Relaxed structures from a DFT study of these cases:
- a 2-atom Ta cluster on TiN(111), with a full layer of O in the places of the next N
- a single Ta adatom on TiN(111), with a full layer of O in the places of the next N
- a 3-atom Ta cluster on TiN(111), with a full layer of O in the places of the next N
- a 4-atom Ta cluster on TiN(111), with a full layer of O in the places of the next N
- a 5-atom Ta cluster on TiN(111), with a full layer of O in the places of the next N
- a 6-atom Ta cluster on TiN(111), with a full layer of O in the places of the next N

They can include metastable forms and reference structures, such as a clean host or a free molecule. Learned potentials proposed many of the starting structures, and made any amorphous part.

A slab (N36O24Ta2Ti48), relaxed in r2SCAN+rVV10 with the first 48 atoms held:
110
Lattice="10.3475 0 0 -5.1737 8.9612 0 0 0 27.7" pbc="T T F"
O 1.725 0 2
O 6.898 0 2
O -0.862 1.494 2
O 4.311 1.494 2
O 1.725 2.987 2
O 6.898 2.987 2
O -0.862 4.481 2
O 4.311 4.481 2
O -3.449 5.974 2
O 1.725 5.974 2
O -0.862 7.468 2
O 4.311 7.468 2
Ti 3.449 0 2.95
Ti 8.623 0 2.95
Ti 0.862 1.494 2.95
Ti 6.036 1.494 2.95
Ti -1.725 2.987 2.95
Ti 3.449 2.987 2.95
Ti 0.862 4.481 2.95
Ti 6.036 4.481 2.95
Ti -1.725 5.974 2.95
Ti 3.449 5.974 2.95
Ti -4.312 7.468 2.95
Ti 0.862 7.468 2.95
N 0 0 4.17
N 5.174 0 4.17
N 2.587 1.494 4.17
N 7.761 1.494 4.17
N 0 2.987 4.17
N 5.174 2.987 4.17
N -2.587 4.481 4.17
N 2.587 4.481 4.17
N 0 5.974 4.17
N 5.174 5.974 4.17
N -2.587 7.468 4.17
N 2.587 7.468 4.17
Ti 1.725 0 5.389
Ti 6.898 0 5.389
Ti -0.862 1.494 5.389
Ti 4.311 1.494 5.389
Ti 1.725 2.987 5.389
Ti 6.898 2.987 5.389
Ti -0.862 4.481 5.389
Ti 4.311 4.481 5.389
Ti -3.449 5.974 5.389
Ti 1.725 5.974 5.389
Ti -0.862 7.468 5.389
Ti 4.311 7.468 5.389
N 3.441 0 6.607
N 8.633 0 6.612
N 0.862 1.495 6.62
N 6.037 1.5 6.606
N -1.721 2.988 6.613
N 3.445 2.994 6.613
N 0.863 4.474 6.618
N 6.037 4.487 6.618
N -1.729 5.967 6.613
N 3.453 5.973 6.613
N 0.863 7.461 6.606
N 6.035 7.466 6.62
Ti 5.175 0 7.795
Ti 2.596 1.494 7.833
Ti 7.766 1.486 7.815
Ti 5.168 2.992 7.818
Ti -0.006 5.968 7.819
Ti -2.578 7.467 7.832
Ti 2.592 7.474 7.815
Ti 10.344 0 7.862
Ti -0.009 2.989 7.855
Ti 2.589 4.489 7.86
Ti 7.762 4.471 7.861
Ti 5.165 5.972 7.855
N 6.918 0 9.024
N 4.284 1.496 9.034
N 6.91 3.007 9.038
N 1.736 5.955 9.038
N -0.89 7.465 9.034
N 1.717 0 9.077
N -0.859 1.502 9.08
N 1.725 2.986 9.092
N -0.857 4.486 9.091
N 4.317 4.475 9.09
N -3.448 5.975 9.091
N 4.315 7.46 9.08
Ti 6.02 1.538 10.058
Ti 0.847 7.424 10.057
Ti 3.389 0 10.246
Ti 8.675 0 10.254
Ti 0.88 1.507 10.34
Ti -1.706 3.003 10.293
Ti 3.448 3.013 10.327
Ti 0.851 4.481 10.319
Ti 6.024 4.48 10.32
Ti -1.726 5.949 10.327
Ti 3.468 5.958 10.292
Ti -4.293 7.455 10.338
O 0.009 0 11.26
O 2.613 1.489 11.267
O 0.002 2.988 11.277
O 2.585 4.496 11.278
O 7.759 4.466 11.279
O 5.177 5.973 11.277
O -2.561 7.474 11.267
O 7.694 1.453 11.421
O 5.223 2.876 11.362
O 0.05 6.088 11.365
O 2.523 7.506 11.42
O 5.201 0.001 11.47
Ta 6.268 1.202 12.759
Ta 1.094 7.75 12.754

A slab (N36O24Ta2Ti48, net moment 0.7 μB), relaxed in r2SCAN+rVV10 with the first 48 atoms held:
110
Lattice="10.3475 0 0 -5.1737 8.9612 0 0 0 27.7" pbc="T T F"
O 1.725 0 2
O 6.898 0 2
O -0.862 1.494 2
O 4.311 1.494 2
O 1.725 2.987 2
O 6.898 2.987 2
O -0.862 4.481 2
O 4.311 4.481 2
O -3.449 5.974 2
O 1.725 5.974 2
O -0.862 7.468 2
O 4.311 7.468 2
Ti 3.449 0 2.95
Ti 8.623 0 2.95
Ti 0.862 1.494 2.95
Ti 6.036 1.494 2.95
Ti -1.725 2.987 2.95
Ti 3.449 2.987 2.95
Ti 0.862 4.481 2.95
Ti 6.036 4.481 2.95
Ti -1.725 5.974 2.95
Ti 3.449 5.974 2.95
Ti -4.312 7.468 2.95
Ti 0.862 7.468 2.95
N 0 0 4.17
N 5.174 0 4.17
N 2.587 1.494 4.17
N 7.761 1.494 4.17
N 0 2.987 4.17
N 5.174 2.987 4.17
N -2.587 4.481 4.17
N 2.587 4.481 4.17
N 0 5.974 4.17
N 5.174 5.974 4.17
N -2.587 7.468 4.17
N 2.587 7.468 4.17
Ti 1.725 0 5.389
Ti 6.898 0 5.389
Ti -0.862 1.494 5.389
Ti 4.311 1.494 5.389
Ti 1.725 2.987 5.389
Ti 6.898 2.987 5.389
Ti -0.862 4.481 5.389
Ti 4.311 4.481 5.389
Ti -3.449 5.974 5.389
Ti 1.725 5.974 5.389
Ti -0.862 7.468 5.389
Ti 4.311 7.468 5.389
N 3.451 0.005 6.611
N 8.623 0.008 6.595
N 0.867 1.502 6.61
N 6.03 1.497 6.614
N -1.721 2.991 6.611
N 3.448 2.992 6.616
N 0.867 4.482 6.616
N 6.031 4.474 6.607
N -1.719 5.971 6.614
N 3.445 5.967 6.612
N -4.305 7.472 6.595
N 0.859 7.46 6.607
Ti 2.601 1.506 7.837
Ti 7.761 1.496 7.81
Ti 0.004 3.006 7.837
Ti 5.164 2.993 7.847
Ti 7.744 4.474 7.802
Ti 0.01 5.969 7.847
Ti 5.186 5.983 7.784
Ti -2.584 7.469 7.81
Ti 2.588 7.483 7.784
Ti 0.002 8.944 7.802
Ti 5.169 8.954 7.81
Ti 2.583 4.474 7.856
N 9.446 1.495 9.022
N 4.339 7.515 9.014
N -3.429 8.928 9.022
N 6.893 -0.001 9.052
N 4.291 1.502 9.091
N 1.732 2.999 9.07
N 6.879 2.988 9.059
N -0.845 4.467 9.091
N 4.305 4.474 9.069
N -3.447 5.969 9.052
N 1.722 5.966 9.069
N -0.852 7.451 9.059
Ti 0.825 1.428 10.091
Ti 3.518 6.094 10.135
Ti 8.613 0.036 10.31
Ti 5.987 1.507 10.312
Ti 8.551 2.996 10.258
Ti 5.995 4.494 10.305
Ti -1.689 5.938 10.311
Ti 0.894 7.439 10.305
Ti -4.275 7.477 10.31
Ti -1.681 8.904 10.258
Ti 3.34 2.954 10.433
Ti 0.888 4.37 10.432
O 0.002 0.003 11.244
O 7.731 1.479 11.232
O 7.734 4.485 11.231
O 5.198 6.008 11.227
O -2.585 7.435 11.232
O 2.604 7.506 11.227
O 0.017 8.941 11.231
O 5.167 3.005 11.264
O 0.019 5.978 11.264
O 2.597 1.283 11.419
O -0.187 2.891 11.419
O 2.76 4.781 11.36
Ta 1.343 2.326 12.526
Ta 2.507 4.34 13.17

A slab (N36O24Ta2Ti48, net moment 0.9 μB), relaxed in RPBE with the first 48 atoms held:
110
Lattice="10.3475 0 0 -5.1737 8.9612 0 0 0 27.7" pbc="T T F"
O 1.725 0 2
O 6.898 0 2
O -0.862 1.494 2
O 4.311 1.494 2
O 1.725 2.987 2
O 6.898 2.987 2
O -0.862 4.481 2
O 4.311 4.481 2
O -3.449 5.974 2
O 1.725 5.974 2
O -0.862 7.468 2
O 4.311 7.468 2
Ti 3.449 0 2.95
Ti 8.623 0 2.95
Ti 0.862 1.494 2.95
Ti 6.036 1.494 2.95
Ti -1.725 2.987 2.95
Ti 3.449 2.987 2.95
Ti 0.862 4.481 2.95
Ti 6.036 4.481 2.95
Ti -1.725 5.974 2.95
Ti 3.449 5.974 2.95
Ti -4.312 7.468 2.95
Ti 0.862 7.468 2.95
N 0 0 4.17
N 5.174 0 4.17
N 2.587 1.494 4.17
N 7.761 1.494 4.17
N 0 2.987 4.17
N 5.174 2.987 4.17
N -2.587 4.481 4.17
N 2.587 4.481 4.17
N 0 5.974 4.17
N 5.174 5.974 4.17
N -2.587 7.468 4.17
N 2.587 7.468 4.17
Ti 1.725 0 5.389
Ti 6.898 0 5.389
Ti -0.862 1.494 5.389
Ti 4.311 1.494 5.389
Ti 1.725 2.987 5.389
Ti 6.898 2.987 5.389
Ti -0.862 4.481 5.389
Ti 4.311 4.481 5.389
Ti -3.449 5.974 5.389
Ti 1.725 5.974 5.389
Ti -0.862 7.468 5.389
Ti 4.311 7.468 5.389
N 8.622 0.004 6.645
N 0.859 1.493 6.643
N 6.038 1.493 6.647
N -1.727 2.992 6.644
N 3.446 2.983 6.64
N 0.861 4.482 6.647
N 6.033 4.479 6.646
N -1.721 5.976 6.645
N 3.449 5.971 6.646
N 0.868 7.468 6.644
N 6.035 7.466 6.64
N -1.723 8.958 6.643
Ti 2.58 1.483 7.877
Ti 7.77 1.498 7.896
Ti -0.004 2.976 7.885
Ti 5.162 2.986 7.89
Ti -2.59 4.489 7.886
Ti 2.591 4.47 7.89
Ti 0 5.985 7.896
Ti 5.178 5.981 7.885
Ti -2.595 7.464 7.874
Ti 2.596 7.469 7.886
Ti -0.008 8.953 7.885
Ti 5.174 8.952 7.873
N 4.321 1.505 9.131
N 9.484 1.494 9.141
N 1.73 3.001 9.131
N 6.907 2.977 9.139
N -0.867 4.483 9.148
N 4.307 4.474 9.136
N 1.711 5.976 9.139
N 6.902 5.962 9.119
N -0.861 7.467 9.141
N 4.299 7.465 9.119
N -3.452 8.957 9.124
N 1.729 8.959 9.148
Ti 6.022 7.444 10.242
Ti 3.498 0.035 10.311
Ti 0.868 1.553 10.311
Ti 6.044 4.42 10.325
Ti 3.393 5.951 10.325
Ti 6.05 1.49 10.414
Ti -1.731 3.007 10.429
Ti 3.438 2.968 10.412
Ti 0.852 4.491 10.414
Ti -1.73 5.975 10.37
Ti 0.883 7.472 10.429
Ti 3.453 8.957 10.37
O 2.571 1.466 11.413
O 7.772 1.497 11.379
O -0.005 2.992 11.382
O 5.167 2.973 11.381
O 2.578 4.467 11.381
O 7.747 4.493 11.382
O -0.003 5.986 11.379
O 2.604 7.462 11.382
O 0.006 8.96 11.382
O 0.068 0.024 11.545
O 5.149 5.932 11.53
O -2.6 7.539 11.545
Ta -3.793 8.366 12.926
Ta 5.385 6.34 13.426

A slab (N36O24Ta2Ti48, net moment 1.8 μB), relaxed in PBEsol with the first 48 atoms held:
110
Lattice="10.3475 0 0 -5.1737 8.9612 0 0 0 27.7" pbc="T T F"
O 1.725 0 2
O 6.898 0 2
O -0.862 1.494 2
O 4.311 1.494 2
O 1.725 2.987 2
O 6.898 2.987 2
O -0.862 4.481 2
O 4.311 4.481 2
O -3.449 5.974 2
O 1.725 5.974 2
O -0.862 7.468 2
O 4.311 7.468 2
Ti 3.449 0 2.95
Ti 8.623 0 2.95
Ti 0.862 1.494 2.95
Ti 6.036 1.494 2.95
Ti -1.725 2.987 2.95
Ti 3.449 2.987 2.95
Ti 0.862 4.481 2.95
Ti 6.036 4.481 2.95
Ti -1.725 5.974 2.95
Ti 3.449 5.974 2.95
Ti -4.312 7.468 2.95
Ti 0.862 7.468 2.95
N 0 0 4.17
N 5.174 0 4.17
N 2.587 1.494 4.17
N 7.761 1.494 4.17
N 0 2.987 4.17
N 5.174 2.987 4.17
N -2.587 4.481 4.17
N 2.587 4.481 4.17
N 0 5.974 4.17
N 5.174 5.974 4.17
N -2.587 7.468 4.17
N 2.587 7.468 4.17
Ti 1.725 0 5.389
Ti 6.898 0 5.389
Ti -0.862 1.494 5.389
Ti 4.311 1.494 5.389
Ti 1.725 2.987 5.389
Ti 6.898 2.987 5.389
Ti -0.862 4.481 5.389
Ti 4.311 4.481 5.389
Ti -3.449 5.974 5.389
Ti 1.725 5.974 5.389
Ti -0.862 7.468 5.389
Ti 4.311 7.468 5.389
N 8.62 0.005 6.599
N 0.861 1.488 6.595
N 6.033 1.495 6.596
N -1.721 2.986 6.593
N 3.448 2.985 6.592
N 0.865 4.478 6.596
N 6.032 4.481 6.605
N -1.719 5.975 6.599
N 3.452 5.971 6.605
N 0.859 7.47 6.593
N 6.035 7.465 6.6
N -1.729 8.957 6.595
Ti 2.585 1.491 7.794
Ti 7.753 1.504 7.808
Ti 0.003 2.976 7.8
Ti 5.159 2.99 7.818
Ti -2.584 4.474 7.784
Ti 2.597 4.469 7.819
Ti 0.012 5.973 7.808
Ti 5.173 5.974 7.8
Ti -2.594 7.461 7.803
Ti 2.579 7.467 7.784
Ti -0.011 8.958 7.8
Ti 5.171 8.951 7.804
N 4.322 1.501 9.019
N 9.471 1.5 9.011
N 1.726 3 9.019
N 6.9 2.98 9.023
N -0.868 4.482 9.029
N 4.307 4.474 9.041
N 1.718 5.972 9.023
N 6.898 5.97 9.034
N -0.849 7.458 9.01
N 4.308 7.465 9.034
N -3.458 8.947 9.01
N 1.729 8.957 9.029
Ti 3.502 0.007 10.149
Ti 0.841 1.543 10.15
Ti 8.623 0.011 10.244
Ti 6.06 4.402 10.189
Ti -1.715 5.98 10.244
Ti 3.369 5.955 10.189
Ti -4.306 7.476 10.248
Ti 6.032 1.49 10.275
Ti -1.729 3.005 10.265
Ti 3.43 2.954 10.266
Ti 0.861 4.475 10.275
Ti 0.88 7.473 10.265
O 7.747 1.507 11.19
O -0.007 2.991 11.202
O 5.165 2.968 11.209
O -2.591 4.492 11.204
O 2.575 4.463 11.209
O 0.019 5.969 11.19
O 2.598 7.47 11.204
O 0.006 8.957 11.202
O 10.237 0.129 11.373
O 2.55 1.43 11.368
O 5.148 5.93 11.393
O -2.42 7.436 11.372
Ta -3.603 8.694 12.327
Ta 5.513 6.561 13.13

A slab (N36O24Ta2Ti48, net moment 4.4 μB), relaxed in RPBE with the first 48 atoms held:
110
Lattice="10.3475 0 0 -5.1737 8.9612 0 0 0 27.7" pbc="T T F"
O 1.725 0 2
O 6.898 0 2
O -0.862 1.494 2
O 4.311 1.494 2
O 1.725 2.987 2
O 6.898 2.987 2
O -0.862 4.481 2
O 4.311 4.481 2
O -3.449 5.974 2
O 1.725 5.974 2
O -0.862 7.468 2
O 4.311 7.468 2
Ti 3.449 0 2.95
Ti 8.623 0 2.95
Ti 0.862 1.494 2.95
Ti 6.036 1.494 2.95
Ti -1.725 2.987 2.95
Ti 3.449 2.987 2.95
Ti 0.862 4.481 2.95
Ti 6.036 4.481 2.95
Ti -1.725 5.974 2.95
Ti 3.449 5.974 2.95
Ti -4.312 7.468 2.95
Ti 0.862 7.468 2.95
N 0 0 4.17
N 5.174 0 4.17
N 2.587 1.494 4.17
N 7.761 1.494 4.17
N 0 2.987 4.17
N 5.174 2.987 4.17
N -2.587 4.481 4.17
N 2.587 4.481 4.17
N 0 5.974 4.17
N 5.174 5.974 4.17
N -2.587 7.468 4.17
N 2.587 7.468 4.17
Ti 1.725 0 5.389
Ti 6.898 0 5.389
Ti -0.862 1.494 5.389
Ti 4.311 1.494 5.389
Ti 1.725 2.987 5.389
Ti 6.898 2.987 5.389
Ti -0.862 4.481 5.389
Ti 4.311 4.481 5.389
Ti -3.449 5.974 5.389
Ti 1.725 5.974 5.389
Ti -0.862 7.468 5.389
Ti 4.311 7.468 5.389
N 8.621 0.003 6.644
N 0.865 1.497 6.648
N 6.037 1.495 6.64
N 3.453 2.987 6.644
N 8.621 2.987 6.64
N 0.865 4.478 6.648
N 6.037 4.479 6.64
N -1.727 5.971 6.644
N 3.451 5.978 6.648
N 0.858 7.468 6.648
N 6.032 7.468 6.648
N -1.723 8.958 6.648
Ti -0.001 0 7.881
Ti 5.183 0.016 7.888
Ti 2.588 1.495 7.881
Ti 7.757 1.501 7.88
Ti -0.018 2.987 7.888
Ti 5.182 2.987 7.879
Ti 2.588 4.48 7.882
Ti 7.757 4.474 7.88
Ti -0.001 5.974 7.881
Ti 5.183 5.958 7.888
Ti -2.587 7.467 7.882
Ti 2.587 7.469 7.88
N 1.724 0 9.147
N -0.846 1.481 9.12
N 4.292 1.486 9.12
N 1.736 2.988 9.146
N 6.898 2.987 9.121
N -0.846 4.494 9.12
N 4.292 4.489 9.121
N -3.447 5.995 9.121
N 1.725 5.974 9.147
N -0.868 7.458 9.147
N 4.306 7.478 9.146
N 1.727 8.941 9.12
Ti 6.006 1.444 10.262
Ti -1.666 2.988 10.262
Ti 6.006 4.532 10.261
Ti 8.611 0.02 10.385
Ti 0.88 1.498 10.411
Ti 3.469 2.987 10.386
Ti 0.88 4.476 10.412
Ti -1.735 5.957 10.386
Ti 3.444 5.993 10.413
Ti 0.849 7.455 10.411
Ti 6.023 7.482 10.412
Ti -1.73 8.943 10.412
O 0.001 0.007 11.37
O 5.176 0.004 11.37
O 2.592 1.489 11.371
O -0.004 2.987 11.37
O 2.593 4.486 11.371
O 0.001 5.967 11.371
O 5.176 5.971 11.37
O -2.594 7.465 11.371
O 2.58 7.47 11.37
O 7.763 1.489 11.62
O 5.17 2.986 11.623
O -2.585 4.484 11.623
Ta 6.899 2.985 12.539
Ta 6.912 2.964 15.212

A slab (N36O24Ta2Ti48), relaxed in PBEsol with the first 48 atoms held:
110
Lattice="10.3475 0 0 -5.1737 8.9612 0 0 0 27.7" pbc="T T F"
O 1.725 0 2
O 6.898 0 2
O -0.862 1.494 2
O 4.311 1.494 2
O 1.725 2.987 2
O 6.898 2.987 2
O -0.862 4.481 2
O 4.311 4.481 2
O -3.449 5.974 2
O 1.725 5.974 2
O -0.862 7.468 2
O 4.311 7.468 2
Ti 3.449 0 2.95
Ti 8.623 0 2.95
Ti 0.862 1.494 2.95
Ti 6.036 1.494 2.95
Ti -1.725 2.987 2.95
Ti 3.449 2.987 2.95
Ti 0.862 4.481 2.95
Ti 6.036 4.481 2.95
Ti -1.725 5.974 2.95
Ti 3.449 5.974 2.95
Ti -4.312 7.468 2.95
Ti 0.862 7.468 2.95
N 0 0 4.17
N 5.174 0 4.17
N 2.587 1.494 4.17
N 7.761 1.494 4.17
N 0 2.987 4.17
N 5.174 2.987 4.17
N -2.587 4.481 4.17
N 2.587 4.481 4.17
N 0 5.974 4.17
N 5.174 5.974 4.17
N -2.587 7.468 4.17
N 2.587 7.468 4.17
Ti 1.725 0 5.389
Ti 6.898 0 5.389
Ti -0.862 1.494 5.389
Ti 4.311 1.494 5.389
Ti 1.725 2.987 5.389
Ti 6.898 2.987 5.389
Ti -0.862 4.481 5.389
Ti 4.311 4.481 5.389
Ti -3.449 5.974 5.389
Ti 1.725 5.974 5.389
Ti -0.862 7.468 5.389
Ti 4.311 7.468 5.389
N 8.621 0.003 6.596
N 0.863 1.497 6.6
N 6.038 1.497 6.592
N 3.452 2.987 6.596
N 8.619 2.987 6.591
N 0.863 4.478 6.6
N 6.038 4.478 6.592
N -1.726 5.972 6.596
N 3.451 5.977 6.601
N 0.859 7.469 6.6
N 6.033 7.467 6.6
N -1.722 8.959 6.6
Ti 5.182 0.015 7.805
Ti 2.587 1.496 7.798
Ti 7.758 1.498 7.8
Ti -0.017 2.987 7.805
Ti 5.178 2.987 7.8
Ti 2.587 4.478 7.798
Ti 7.758 4.477 7.8
Ti -0.002 5.976 7.798
Ti 5.182 5.96 7.806
Ti -2.585 7.467 7.798
Ti 2.589 7.469 7.799
Ti 5.172 8.96 7.799
N 1.725 0 9.03
N -0.851 1.477 9.016
N 4.292 1.492 9.017
N 1.729 2.987 9.032
N 6.898 2.987 9.011
N -0.851 4.497 9.017
N 4.292 4.482 9.017
N -3.441 5.992 9.017
N 1.724 5.974 9.03
N -0.864 7.464 9.032
N 4.309 7.472 9.033
N 1.733 8.943 9.017
Ti 6.012 1.452 10.142
Ti -1.676 2.987 10.141
Ti 6.012 4.522 10.143
Ti 8.609 0.024 10.267
Ti 0.87 1.498 10.268
Ti 3.477 2.988 10.267
Ti 0.871 4.477 10.268
Ti -1.739 5.95 10.267
Ti 3.449 5.984 10.267
Ti 0.854 7.463 10.269
Ti 6.028 7.473 10.268
Ti -1.726 8.952 10.268
O 0.006 0.001 11.194
O 5.174 0 11.195
O 2.584 1.488 11.193
O 0.001 2.987 11.195
O 2.584 4.486 11.193
O 0.006 5.974 11.193
O 5.173 5.975 11.195
O -2.59 7.473 11.193
O 2.583 7.463 11.194
O 7.784 1.454 11.384
O 5.126 2.987 11.384
O -2.563 4.521 11.384
Ta 6.899 2.987 12.35
Ta 6.904 2.978 14.702

A slab (N36O24Ta3Ti48, net moment 1.8 μB), relaxed in r2SCAN+rVV10 with the first 48 atoms held:
111
Lattice="10.3475 0 0 -5.1737 8.9612 0 0 0 27.7" pbc="T T F"
O 1.725 0 2
O 6.898 0 2
O -0.862 1.494 2
O 4.311 1.494 2
O 1.725 2.987 2
O 6.898 2.987 2
O -0.862 4.481 2
O 4.311 4.481 2
O -3.449 5.974 2
O 1.725 5.974 2
O -0.862 7.468 2
O 4.311 7.468 2
Ti 3.449 0 2.95
Ti 8.623 0 2.95
Ti 0.862 1.494 2.95
Ti 6.036 1.494 2.95
Ti -1.725 2.987 2.95
Ti 3.449 2.987 2.95
Ti 0.862 4.481 2.95
Ti 6.036 4.481 2.95
Ti -1.725 5.974 2.95
Ti 3.449 5.974 2.95
Ti -4.312 7.468 2.95
Ti 0.862 7.468 2.95
N 0 0 4.17
N 5.174 0 4.17
N 2.587 1.494 4.17
N 7.761 1.494 4.17
N 0 2.987 4.17
N 5.174 2.987 4.17
N -2.587 4.481 4.17
N 2.587 4.481 4.17
N 0 5.974 4.17
N 5.174 5.974 4.17
N -2.587 7.468 4.17
N 2.587 7.468 4.17
Ti 1.725 0 5.389
Ti 6.898 0 5.389
Ti -0.862 1.494 5.389
Ti 4.311 1.494 5.389
Ti 1.725 2.987 5.389
Ti 6.898 2.987 5.389
Ti -0.862 4.481 5.389
Ti 4.311 4.481 5.389
Ti -3.449 5.974 5.389
Ti 1.725 5.974 5.389
Ti -0.862 7.468 5.389
Ti 4.311 7.468 5.389
N 3.453 0.002 6.611
N 0.865 1.494 6.613
N 6.041 1.494 6.612
N -1.726 2.99 6.613
N 3.453 2.985 6.611
N 0.86 4.477 6.612
N 6.036 4.485 6.611
N -1.728 5.977 6.611
N 3.445 5.972 6.611
N -4.314 7.472 6.612
N 0.862 7.463 6.611
N 3.448 8.959 6.613
Ti -0.007 0.012 7.837
Ti 2.589 1.494 7.843
Ti 7.775 1.494 7.837
Ti -0.007 2.975 7.836
Ti 5.185 2.989 7.826
Ti -2.588 4.483 7.843
Ti 2.583 4.47 7.826
Ti -0.007 5.966 7.826
Ti 5.167 5.983 7.826
Ti -2.591 7.478 7.826
Ti 2.586 7.466 7.843
Ti 0.011 8.96 7.826
N -0.862 1.494 9.072
N 4.297 1.494 9.06
N 1.733 2.993 9.058
N 6.89 2.992 9.058
N -0.862 4.491 9.058
N 4.312 4.481 9.071
N -3.442 5.962 9.06
N 1.732 5.987 9.06
N -0.862 7.468 9.071
N 4.312 7.458 9.058
N -3.441 8.956 9.058
N 1.716 8.957 9.058
Ti 0.903 1.494 10.208
Ti 5.972 1.494 10.231
Ti -1.745 3.023 10.208
Ti 0.895 4.537 10.231
Ti -4.279 7.412 10.231
Ti 3.429 8.926 10.208
Ti 3.445 2.992 10.318
Ti 6.035 4.475 10.318
Ti -1.719 5.973 10.318
Ti 3.455 5.977 10.318
Ti 0.861 7.474 10.317
Ti -1.729 8.957 10.318
O 5.177 0.001 11.263
O 2.593 1.494 11.268
O 5.177 2.986 11.263
O -2.59 4.486 11.268
O 2.584 4.479 11.263
O -0.001 5.971 11.263
O 5.173 5.978 11.263
O -2.589 7.47 11.263
O 2.584 7.463 11.268
O 7.715 1.494 11.356
O 0.023 3.028 11.356
O -5.15 8.921 11.357
Ta -0.139 0.241 13.282
Ta 8.039 1.494 13.282
Ta -0.139 2.747 13.282

A slab (N36O24Ta3Ti48, net moment 1.6 μB), relaxed in r2SCAN+rVV10 with the first 48 atoms held:
111
Lattice="10.3475 0 0 -5.1737 8.9612 0 0 0 27.7" pbc="T T F"
O 1.725 0 2
O 6.898 0 2
O -0.862 1.494 2
O 4.311 1.494 2
O 1.725 2.987 2
O 6.898 2.987 2
O -0.862 4.481 2
O 4.311 4.481 2
O -3.449 5.974 2
O 1.725 5.974 2
O -0.862 7.468 2
O 4.311 7.468 2
Ti 3.449 0 2.95
Ti 8.623 0 2.95
Ti 0.862 1.494 2.95
Ti 6.036 1.494 2.95
Ti -1.725 2.987 2.95
Ti 3.449 2.987 2.95
Ti 0.862 4.481 2.95
Ti 6.036 4.481 2.95
Ti -1.725 5.974 2.95
Ti 3.449 5.974 2.95
Ti -4.312 7.468 2.95
Ti 0.862 7.468 2.95
N 0 0 4.17
N 5.174 0 4.17
N 2.587 1.494 4.17
N 7.761 1.494 4.17
N 0 2.987 4.17
N 5.174 2.987 4.17
N -2.587 4.481 4.17
N 2.587 4.481 4.17
N 0 5.974 4.17
N 5.174 5.974 4.17
N -2.587 7.468 4.17
N 2.587 7.468 4.17
Ti 1.725 0 5.389
Ti 6.898 0 5.389
Ti -0.862 1.494 5.389
Ti 4.311 1.494 5.389
Ti 1.725 2.987 5.389
Ti 6.898 2.987 5.389
Ti -0.862 4.481 5.389
Ti 4.311 4.481 5.389
Ti -3.449 5.974 5.389
Ti 1.725 5.974 5.389
Ti -0.862 7.468 5.389
Ti 4.311 7.468 5.389
N 3.451 0.003 6.608
N 0.857 1.493 6.614
N 6.04 1.492 6.611
N 3.449 2.989 6.609
N 8.622 2.98 6.619
N 0.86 4.481 6.614
N 6.039 4.481 6.61
N -1.725 5.981 6.619
N 3.449 5.972 6.609
N -4.308 7.47 6.611
N 0.857 7.469 6.614
N 3.451 8.959 6.608
Ti 2.58 1.498 7.816
Ti 7.764 1.479 7.843
Ti 0.001 2.994 7.826
Ti 5.17 2.988 7.819
Ti -2.583 4.481 7.817
Ti 2.579 4.481 7.827
Ti 0.001 5.967 7.826
Ti 5.17 5.973 7.819
Ti -2.583 7.482 7.843
Ti 2.58 7.464 7.816
Ti 5.167 0.002 7.855
Ti 5.167 8.96 7.855
N 4.337 4.481 9.039
N 6.907 0.017 9.055
N 4.316 1.495 9.059
N 9.463 1.485 9.058
N 1.721 2.993 9.058
N 6.903 2.987 9.066
N -0.876 4.481 9.067
N -3.445 5.975 9.066
N 1.721 5.968 9.058
N -0.885 7.477 9.058
N 4.316 7.466 9.059
N -3.441 8.944 9.055
Ti 0.829 1.424 10.185
Ti 3.514 2.974 10.194
Ti 0.839 4.481 10.237
Ti 3.514 5.988 10.194
Ti 0.829 7.538 10.185
Ti 3.425 0.037 10.314
Ti 6.046 1.489 10.33
Ti 8.619 2.967 10.294
Ti 6.068 4.481 10.321
Ti -1.728 5.994 10.295
Ti -4.301 7.472 10.33
Ti 3.425 8.924 10.314
O 5.198 2.989 11.238
O -2.579 4.481 11.242
O 5.198 5.973 11.238
O 5.167 0.017 11.253
O 7.745 1.472 11.255
O -2.602 7.489 11.255
O 5.167 8.944 11.253
O 2.556 1.575 11.414
O -0.076 2.885 11.427
O -0.077 6.076 11.427
O 2.556 7.386 11.414
O 2.837 4.481 11.505
Ta 1.559 3.165 12.489
Ta 1.559 5.797 12.489
Ta 1.171 4.481 14.662
